Relaxed structures: Fd-3m LuRh2(110) on Fd-3m La2Hf2O7(110)

2 cells of LuRh2(110) on 1 of La2Hf2O7(110), with [001] along [1-10]; the film is strained by +2.7% and +2.7% in the plane and −2.0% along its normal. The learned potential PET-MAD placed the film on the substrate, for up to three pairs of terminations. DFT then relaxed up to 6 Å on each side of the interface, with the rest of the substrate held and the rest of the film rigid, and the same atoms of each slab alone.

The strained slab of Fd-3m LuRh2(110) alone (20 Lu and 40 Rh atoms), relaxed in r2SCAN+rVV10:
60
Lattice="7.5917 0 0 0 10.7363 0 0 0 25.6" pbc="T T F"
Rh 5.958 1.486 6.621
Rh 5.959 6.855 6.621
Lu 6.367 4.161 7.665
Lu 6.366 9.528 7.664
Lu 0.806 1.479 7.814
Lu 0.806 6.847 7.814
Rh 3.743 0.143 7.924
Rh 3.745 2.808 7.925
Rh 3.743 5.511 7.924
Rh 3.745 8.176 7.925
Rh 1.745 4.159 8.892
Rh 1.746 9.527 8.892
Rh 5.628 1.473 9.096
Rh 5.628 6.84 9.096
Rh 7.515 0.127 10.3
Lu 2.798 1.474 10.256
Rh 7.514 2.824 10.299
Lu 4.606 4.158 10.281
Rh 7.515 5.495 10.3
Lu 2.798 6.842 10.256
Rh 7.514 8.192 10.299
Lu 4.607 9.526 10.281
Rh 1.835 4.159 11.527
Rh 1.835 9.527 11.527
Rh 5.603 1.476 11.555
Rh 5.603 6.845 11.555
Rh 3.729 0.132 12.81
Lu 0.862 1.478 12.812
Rh 3.729 2.817 12.809
Lu 6.598 4.159 12.812
Rh 3.729 5.5 12.81
Lu 0.862 6.846 12.812
Rh 3.729 8.185 12.809
Lu 6.598 9.527 12.812
Rh 5.649 1.474 14.045
Rh 5.649 6.842 14.045
Rh 1.853 4.157 14.171
Rh 1.853 9.525 14.171
Lu 2.79 1.47 15.35
Lu 4.617 4.157 15.336
Lu 2.79 6.838 15.35
Lu 4.617 9.525 15.336
Rh 7.503 0.116 15.359
Rh 7.503 2.829 15.36
Rh 7.503 5.484 15.359
Rh 7.503 8.197 15.36
Rh 5.587 1.471 16.541
Rh 5.587 6.839 16.541
Rh 1.726 4.154 16.809
Rh 1.726 9.522 16.809
Rh 3.729 0.133 17.735
Rh 3.729 2.807 17.737
Rh 3.729 5.501 17.735
Rh 3.729 8.175 17.737
Lu 0.83 1.471 17.835
Lu 0.83 6.839 17.835
Lu 6.354 4.151 17.967
Lu 6.354 9.519 17.967
Rh 5.935 1.471 19.001
Rh 5.935 6.839 19.001

The interface (20 Hf, 20 La, 20 Lu, 70 O and 40 Rh atoms), relaxed in r2SCAN+rVV10:
170
Lattice="7.5917 0 0 0 10.7363 0 0 0 46.08" pbc="T T F"
O 1.687 8.109 7.04
O 5.905 8.106 7.045
La 3.79 9.571 7.25
Hf 7.59 9.229 7.384
O 1.476 0.012 7.601
O 6.118 0.011 7.599
O 3.797 0.723 8.878
La 1.924 6.697 9.012
La 5.668 6.697 9.01
O 0 2.124 9.132
O 3.796 5.185 9.121
O 0.001 5.505 9.149
O 3.793 8.301 9.067
Hf 1.805 1.203 9.201
Hf 5.788 1.2 9.201
O 0.002 8.545 9.195
O 2.256 2.701 10.566
O 5.335 2.703 10.563
O 1.581 10.7 10.703
O 6.01 10.699 10.705
La 7.59 4.045 10.866
Hf 3.795 4.097 10.892
Hf 0 9.323 11.093
La 3.795 9.255 11.107
O 2.236 5.364 11.389
O 5.355 5.362 11.391
O 1.579 8.074 11.379
O 6.014 8.072 11.377
O 3.796 0 12.913
La 1.898 1.342 12.913
La 5.694 1.342 12.913
O 0 2.684 12.913
O 3.796 3.165 12.913
O 0 5.849 12.913
Hf 1.898 6.71 12.913
Hf 5.694 6.71 12.913
O 3.796 7.572 12.913
O 0 10.256 12.913
O 2.238 5.368 14.471
O 5.354 5.368 14.471
O 1.558 8.052 14.471
O 6.034 8.052 14.471
La 0 4.026 14.81
Hf 3.796 4.026 14.81
Hf 0 9.394 14.81
La 3.796 9.394 14.81
O 1.558 0 15.15
O 6.034 0 15.15
O 2.238 2.684 15.15
O 5.354 2.684 15.15
O 3.796 0.481 16.708
Hf 1.898 1.342 16.708
Hf 5.694 1.342 16.708
O 0 2.203 16.708
O 3.796 4.887 16.708
O 0 5.368 16.708
La 1.898 6.71 16.708
La 5.694 6.71 16.708
O 3.796 8.052 16.708
O 0 8.533 16.708
O 1.558 0 18.266
O 6.034 0 18.266
O 2.238 2.684 18.266
O 5.354 2.684 18.266
La 0 4.026 18.606
Hf 3.796 4.026 18.606
Hf 0 9.394 18.606
La 3.796 9.394 18.606
O 2.238 5.368 18.946
O 5.354 5.368 18.946
O 1.558 8.052 18.946
O 6.034 8.052 18.946
O 3.794 0.004 20.528
La 1.922 1.401 20.496
La 5.671 1.408 20.477
O 0.004 2.708 20.54
O 3.791 3.185 20.529
O 0.003 5.855 20.472
Hf 1.886 6.681 20.487
Hf 5.705 6.671 20.5
O 3.79 7.551 20.497
O 0.049 10.3 20.513
O 6.053 8.145 21.877
O 2.228 5.358 22.029
O 5.375 5.376 22.072
O 1.589 8.057 22.068
La 3.889 9.218 22.335
Hf 0.006 9.329 22.337
Hf 3.802 4.129 22.527
La 7.577 4.067 22.549
O 6.004 10.734 22.723
O 2.259 2.714 22.85
O 5.337 2.728 22.797
O 1.558 10.698 22.875
Hf 1.821 1.319 24.24
Hf 5.748 1.286 24.163
O 7.432 8.498 24.224
O 7.57 2.167 24.268
O 3.773 5.105 24.313
O 0.045 5.483 24.294
La 1.956 6.711 24.282
O 4.007 8.163 24.352
O 3.787 0.753 24.532
La 5.665 6.504 24.717
O 6.147 0.053 25.754
Hf 0.04 9.358 26
O 1.435 0.303 26.072
O 1.8 8.264 26.064
La 3.855 9.632 26.202
O 6.087 8.18 26.753
Rh 5.913 0.688 27.807
Rh 1.561 3.607 27.818
Rh 5.665 6.299 27.853
Rh 1.6 8.59 28.107
Lu 1.197 0.792 28.162
Lu 6.522 3.329 28.84
Lu 6.473 8.808 28.896
Rh 3.719 2.087 29.047
Rh 3.795 4.733 29.049
Lu 0.839 6.051 28.99
Rh 3.735 10.122 29.166
Rh 3.774 7.426 29.284
Rh 1.798 3.374 30.317
Rh 5.61 0.792 30.353
Rh 5.669 5.98 30.377
Rh 1.909 8.794 30.534
Lu 2.676 0.76 31.41
Lu 4.637 3.371 31.486
Lu 2.825 6.048 31.548
Rh 7.495 2.084 31.607
Rh 7.555 4.739 31.614
Rh 7.493 7.44 31.606
Lu 4.664 8.799 31.598
Rh 7.456 10.122 31.637
Rh 5.62 0.76 32.922
Rh 1.855 3.394 32.88
Rh 5.62 6.062 32.898
Rh 1.716 8.772 32.993
Lu 0.845 0.722 34.114
Rh 3.713 2.062 34.112
Lu 6.581 3.404 34.115
Rh 3.712 4.745 34.113
Lu 0.845 6.09 34.114
Rh 3.713 7.43 34.112
Lu 6.581 8.772 34.115
Rh 3.712 10.113 34.113
Rh 5.58 0.719 35.461
Rh 1.846 3.4 35.462
Rh 5.58 6.087 35.461
Rh 1.846 8.769 35.462
Lu 2.837 0.714 36.564
Rh 7.509 2.059 36.625
Lu 4.59 3.401 36.562
Rh 7.509 4.743 36.622
Lu 2.837 6.082 36.564
Rh 7.509 7.427 36.625
Lu 4.59 8.77 36.562
Rh 7.509 10.111 36.622
Rh 5.734 0.714 38.077
Rh 1.692 3.398 38.079
Rh 5.734 6.082 38.077
Rh 1.692 8.767 38.079
Rh 3.716 2.057 38.919
Rh 3.713 4.74 38.919
Rh 3.716 7.425 38.919
Rh 3.713 10.108 38.919
Lu 0.978 0.719 39.005
Lu 6.443 3.397 39.007
Lu 0.978 6.087 39.005
Lu 6.443 8.765 39.007

The strained slab of Fd-3m LuRh2(110) alone (20 Lu and 40 Rh atoms), relaxed in r2SCAN+rVV10:
60
Lattice="7.5917 0 0 0 10.7363 0 0 0 25.6" pbc="T T F"
Rh 5.909 0.73 7.253
Rh 1.573 3.418 7.253
Rh 5.908 6.103 7.253
Rh 1.576 8.783 7.253
Lu 0.937 0.731 8.238
Lu 6.546 3.416 8.239
Lu 0.937 6.099 8.236
Lu 6.545 8.783 8.237
Rh 3.74 2.074 8.479
Rh 3.74 4.757 8.479
Rh 3.741 7.442 8.479
Rh 3.742 10.126 8.479
Rh 5.651 0.734 9.732
Rh 1.831 3.413 9.733
Rh 5.651 6.098 9.732
Rh 1.831 8.784 9.733
Lu 2.828 0.732 10.859
Lu 4.654 3.416 10.859
Lu 2.827 6.1 10.859
Lu 4.654 8.784 10.859
Rh 7.536 2.075 10.974
Rh 7.537 4.759 10.973
Rh 7.536 7.443 10.974
Rh 7.537 10.127 10.973
Rh 5.645 0.731 12.262
Rh 1.835 3.418 12.263
Rh 5.645 6.1 12.262
Rh 1.835 8.784 12.263
Lu 0.873 0.735 13.465
Rh 3.741 2.075 13.462
Lu 6.609 3.417 13.465
Rh 3.74 4.757 13.463
Lu 0.873 6.103 13.465
Rh 3.741 7.443 13.462
Lu 6.609 8.785 13.465
Rh 3.74 10.125 13.463
Rh 5.609 0.731 14.811
Rh 1.874 3.413 14.812
Rh 5.609 6.099 14.811
Rh 1.874 8.781 14.812
Lu 2.865 0.727 15.914
Lu 4.618 3.414 15.913
Lu 2.865 6.095 15.914
Lu 4.618 8.782 15.913
Rh 7.537 2.071 15.975
Rh 7.537 4.756 15.972
Rh 7.537 7.44 15.975
Rh 7.537 10.124 15.972
Rh 5.762 0.727 17.427
Rh 1.72 3.411 17.43
Rh 5.762 6.095 17.427
Rh 1.72 8.779 17.43
Rh 3.744 2.07 18.269
Rh 3.741 4.753 18.269
Rh 3.744 7.438 18.269
Rh 3.741 10.121 18.269
Lu 1.006 0.732 18.355
Lu 6.471 3.41 18.358
Lu 1.006 6.1 18.355
Lu 6.471 8.778 18.358

The interface (20 Hf, 20 La, 20 Lu, 70 O and 40 Rh atoms), relaxed in r2SCAN+rVV10:
170
Lattice="7.5917 0 0 0 10.7363 0 0 0 46.08" pbc="T T F"
O 1.687 8.109 6.862
O 5.905 8.106 6.867
La 3.79 9.571 7.072
Hf 7.59 9.229 7.205
O 1.476 0.012 7.423
O 6.118 0.011 7.421
O 3.797 0.723 8.7
La 1.924 6.697 8.834
La 5.668 6.697 8.832
O 3.796 5.185 8.943
O 3.793 8.301 8.889
Hf 1.805 1.203 9.023
Hf 5.788 1.2 9.023
O 0 2.124 8.953
O 0.001 5.505 8.97
O 0.002 8.545 9.017
O 2.256 2.701 10.388
O 5.335 2.703 10.385
O 1.581 10.7 10.525
O 6.01 10.699 10.527
La 7.59 4.045 10.688
Hf 3.795 4.097 10.714
Hf 0 9.323 10.915
La 3.795 9.255 10.929
O 2.236 5.364 11.211
O 5.355 5.362 11.213
O 1.579 8.074 11.201
O 6.014 8.072 11.199
O 3.796 0 12.734
La 1.898 1.342 12.734
La 5.694 1.342 12.734
O 0 2.684 12.734
O 3.796 3.165 12.734
O 0 5.849 12.734
Hf 1.898 6.71 12.734
Hf 5.694 6.71 12.734
O 3.796 7.572 12.734
O 0 10.256 12.734
O 2.238 5.368 14.292
O 5.354 5.368 14.292
O 1.558 8.052 14.292
O 6.034 8.052 14.292
La 0 4.026 14.632
Hf 3.796 4.026 14.632
Hf 0 9.394 14.632
La 3.796 9.394 14.632
O 1.558 0 14.972
O 6.034 0 14.972
O 2.238 2.684 14.972
O 5.354 2.684 14.972
O 3.796 0.481 16.53
Hf 1.898 1.342 16.53
Hf 5.694 1.342 16.53
O 0 2.203 16.53
O 3.796 4.887 16.53
O 0 5.368 16.53
La 1.898 6.71 16.53
La 5.694 6.71 16.53
O 3.796 8.052 16.53
O 0 8.533 16.53
O 1.558 0 18.088
O 6.034 0 18.088
O 2.238 2.684 18.088
O 5.354 2.684 18.088
La 0 4.026 18.428
Hf 3.796 4.026 18.428
Hf 0 9.394 18.428
La 3.796 9.394 18.428
O 2.238 5.368 18.768
O 5.354 5.368 18.768
O 1.558 8.052 18.768
O 6.034 8.052 18.768
O 3.783 0.001 20.331
La 1.906 1.387 20.305
La 5.66 1.409 20.303
O 0 2.707 20.347
O 3.76 3.177 20.348
O 0 5.862 20.301
Hf 1.888 6.68 20.308
Hf 5.709 6.672 20.322
O 3.804 7.564 20.326
O 0.043 10.264 20.34
O 2.225 5.361 21.845
O 1.574 8.068 21.846
O 5.339 5.35 21.858
O 6.051 8.042 21.886
La 3.84 9.222 22.125
Hf 0.005 9.335 22.202
Hf 3.768 4.096 22.347
La 7.587 4.063 22.354
O 5.963 0.014 22.466
O 5.344 2.709 22.566
O 1.601 10.722 22.636
O 2.183 2.717 22.669
Hf 5.747 1.279 23.965
Hf 1.749 1.305 24.054
O 3.753 5.118 24.104
O 0.045 5.514 24.052
La 1.927 6.762 24.145
O 0.169 8.615 24.1
O 7.532 2.165 24.151
La 5.623 6.582 24.235
O 3.845 8.28 24.209
O 3.752 1.037 24.426
O 6.035 10.441 25.236
O 1.337 0.161 25.877
La 3.835 9.961 25.949
Hf 7.479 9.211 26.026
O 6.599 7.395 26.213
O 1.634 7.967 26.445
Lu 0.297 6.45 27.648
Lu 0.786 0.981 27.887
Rh 5.238 7.651 28.038
Rh 5.374 2.324 28.084
Lu 2.607 3.746 28.063
Rh 5.394 4.949 28.125
Rh 5.464 10.437 28.133
Lu 2.442 8.652 28.299
Rh 7.458 3.634 28.949
Rh 3.373 0.975 28.985
Rh 7.381 9.016 29.006
Rh 3.434 6.229 29.162
Lu 6.36 1.012 30.406
Rh 1.582 4.925 30.446
Lu 6.289 6.307 30.417
Rh 1.6 2.27 30.456
Lu 4.527 3.617 30.457
Rh 1.506 7.556 30.495
Lu 4.581 9.052 30.463
Rh 1.589 10.327 30.455
Rh 3.523 0.939 31.607
Rh 7.226 3.597 31.592
Rh 7.253 9.005 31.643
Rh 3.506 6.311 31.665
Lu 0.658 0.934 32.937
Rh 5.381 2.275 32.935
Lu 2.513 3.62 32.937
Rh 5.381 4.96 32.934
Lu 0.658 6.302 32.937
Rh 5.381 7.643 32.935
Lu 2.513 8.989 32.937
Rh 5.381 10.328 32.934
Rh 3.484 0.936 34.214
Rh 7.277 3.62 34.214
Rh 3.484 6.304 34.214
Rh 7.277 8.988 34.214
Rh 1.585 2.277 35.492
Rh 1.584 4.96 35.495
Rh 1.585 7.645 35.492
Rh 1.584 10.329 35.495
Lu 6.315 0.933 35.55
Lu 4.448 3.614 35.552
Lu 6.315 6.301 35.55
Lu 4.448 8.982 35.552
Rh 3.483 0.931 36.754
Rh 7.279 3.614 36.752
Rh 3.483 6.299 36.754
Rh 7.279 8.982 36.752
Rh 5.382 2.27 37.99
Rh 5.378 4.955 37.988
Rh 5.382 7.638 37.99
Rh 5.378 10.324 37.988
Lu 0.573 0.925 38.222
Lu 2.599 3.613 38.218
Lu 0.573 6.293 38.222
Lu 2.599 8.981 38.218
Rh 3.202 0.935 39.213
Rh 7.564 3.615 39.21
Rh 3.202 6.303 39.213
Rh 7.564 8.983 39.21

The strained slab of Fd-3m LuRh2(110) alone (20 Lu and 40 Rh atoms), relaxed in r2SCAN+rVV10:
60
Lattice="7.5917 0 0 0 10.7363 0 0 0 25.6" pbc="T T F"
Lu 0.521 0.975 7.244
Lu 2.607 3.659 7.244
Lu 0.521 6.343 7.244
Lu 2.607 9.027 7.244
Rh 5.36 2.317 7.323
Rh 5.359 5.001 7.322
Rh 5.36 7.685 7.323
Rh 5.359 10.369 7.322
Rh 3.33 0.975 8.178
Rh 7.39 3.66 8.178
Rh 3.33 6.343 8.178
Rh 7.39 9.028 8.178
Lu 6.208 0.974 9.641
Rh 1.565 2.318 9.615
Lu 4.513 3.659 9.64
Rh 1.564 5.002 9.615
Lu 6.208 6.343 9.641
Rh 1.565 7.687 9.615
Lu 4.513 9.027 9.64
Rh 1.564 10.37 9.615
Rh 3.485 0.975 10.791
Rh 7.234 3.659 10.791
Rh 3.485 6.344 10.791
Rh 7.234 9.027 10.791
Lu 0.637 0.976 12.11
Rh 5.36 2.317 12.108
Lu 2.492 3.662 12.109
Rh 5.36 5.002 12.107
Lu 0.637 6.344 12.11
Rh 5.36 7.685 12.108
Lu 2.492 9.03 12.109
Rh 5.36 10.37 12.107
Rh 3.463 0.977 13.387
Rh 7.256 3.662 13.386
Rh 3.463 6.346 13.387
Rh 7.256 9.03 13.386
Lu 6.294 0.975 14.723
Rh 1.564 2.318 14.664
Lu 4.427 3.655 14.724
Rh 1.563 5.002 14.667
Lu 6.294 6.343 14.723
Rh 1.564 7.687 14.664
Lu 4.427 9.023 14.724
Rh 1.563 10.37 14.667
Rh 3.462 0.973 15.927
Rh 7.258 3.656 15.924
Rh 3.462 6.341 15.927
Rh 7.258 9.024 15.924
Rh 5.361 2.312 17.162
Rh 5.357 4.997 17.16
Rh 5.361 7.68 17.162
Rh 5.357 10.366 17.16
Lu 0.552 0.967 17.394
Lu 2.578 3.655 17.391
Lu 0.552 6.335 17.394
Lu 2.578 9.023 17.391
Rh 3.181 0.976 18.386
Rh 7.543 3.657 18.382
Rh 3.181 6.345 18.386
Rh 7.543 9.025 18.382
